Relaxed structures: GaTe

Sheets with different numbers of (0001) layers were taken from layered GaTe, stacked as in the bulk. Each sheet stands free in vacuum, and its atoms and in-plane lattice relaxed.

GaTe (R-3m), relaxed in HSE06+D3 (VASP):
{"group": "R-3m", "cell": {"a": 4.091, "c": 25.664}, "sites": [["Ga", "6c", 0, 0, 0.0475], ["Te", "6c", 0, 0, 0.2374]]}

A sheet of GaTe (R-3m), 1 layer, relaxed in HSE06+D3 (VASP):
4
Lattice="4.084 0 0 -2.042 3.5368 0 0 0 18.0027" pbc="T T F"
Te 2.042 1.179 6.531
Ga 0 0 7.782
Ga 0 0 10.221
Te 0 2.358 11.472

A sheet of GaTe (R-3m), 1 layer, relaxed in rVV10 (our DFT code):
4
Lattice="4.167 0 0 -2.0835 3.6087 0 0 0 18.0027" pbc="T T F"
Te 2.084 1.203 6.496
Ga 0 0 7.769
Ga 0 0 10.234
Te 0 2.406 11.506

A sheet of GaTe (R-3m), 1 layer, relaxed in r2SCAN+D3(BJ) (our DFT code):
4
Lattice="4.0843 0 0 -2.0422 3.5371 0 0 0 18.0027" pbc="T T F"
Te 2.042 1.179 6.545
Ga 0 0 7.793
Ga 0 0 10.21
Te 0 2.358 11.457

A sheet of GaTe (R-3m), 2 layers, relaxed in HSE06+D3 (VASP):
8
Lattice="4.0878 0 0 -2.0439 3.5402 0 0 0 26.3762" pbc="T T F"
Te 2.044 1.18 6.426
Ga 0 0 7.674
Ga 0 0 10.113
Te 0 2.36 11.36
Te 0 0 15.016
Ga 0 2.36 16.263
Ga 0 2.36 18.702
Te 2.044 1.18 19.951

A sheet of GaTe (R-3m), 2 layers, relaxed in rVV10 (our DFT code):
8
Lattice="4.1729 0 0 -2.0865 3.6139 0 0 0 26.3762" pbc="T T F"
Te 2.086 1.205 6.486
Ga 0 0 7.755
Ga 0 0 10.221
Te 0 2.409 11.494
Te 0 0 14.882
Ga 0 2.409 16.155
Ga 0 2.409 18.621
Te 2.086 1.205 19.89

A sheet of GaTe (R-3m), 2 layers, relaxed in r2SCAN+D3(BJ) (our DFT code):
8
Lattice="4.0839 0 0 -2.0419 3.5368 0 0 0 26.3762" pbc="T T F"
Te 2.042 1.179 6.514
Ga 0 0 7.761
Ga 0 0 10.177
Te 0 2.358 11.423
Te 0 0 14.953
Ga 0 2.358 16.199
Ga 0 2.358 18.616
Te 2.042 1.179 19.862

A sheet of GaTe (R-3m), 3 layers, relaxed in HSE06+D3 (VASP):
12
Lattice="4.0888 0 0 -2.0444 3.541 0 0 0 34.7498" pbc="T T F"
Te 2.044 1.18 6.307
Ga 0 0 7.555
Ga 0 0 9.993
Te 0 2.361 11.239
Te 0 0 14.911
Ga 0 2.361 16.157
Ga 0 2.361 18.593
Te 2.044 1.18 19.839
Te 0 2.361 23.511
Ga 2.044 1.18 24.757
Ga 2.044 1.18 27.195
Te 0 0 28.442

A sheet of GaTe (R-3m), 3 layers, relaxed in rVV10 (our DFT code):
12
Lattice="4.1752 0 0 -2.0876 3.6159 0 0 0 34.7498" pbc="T T F"
Te 2.088 1.205 6.48
Ga 0 0 7.747
Ga 0 0 10.213
Te 0 2.411 11.485
Te 0 0 14.871
Ga 0 2.411 16.142
Ga 0 2.411 18.608
Te 2.088 1.205 19.879
Te 0 2.411 23.264
Ga 2.088 1.205 24.537
Ga 2.088 1.205 27.003
Te 0 0 28.27

A sheet of GaTe (R-3m), 3 layers, relaxed in r2SCAN+D3(BJ) (our DFT code):
12
Lattice="4.0842 0 0 -2.0421 3.537 0 0 0 34.7498" pbc="T T F"
Te 2.042 1.179 6.497
Ga 0 0 7.743
Ga 0 0 10.16
Te 0 2.358 11.405
Te 0 0 14.923
Ga 0 2.358 16.168
Ga 0 2.358 18.582
Te 2.042 1.179 19.827
Te 0 2.358 23.344
Ga 2.042 1.179 24.59
Ga 2.042 1.179 27.006
Te 0 0 28.252
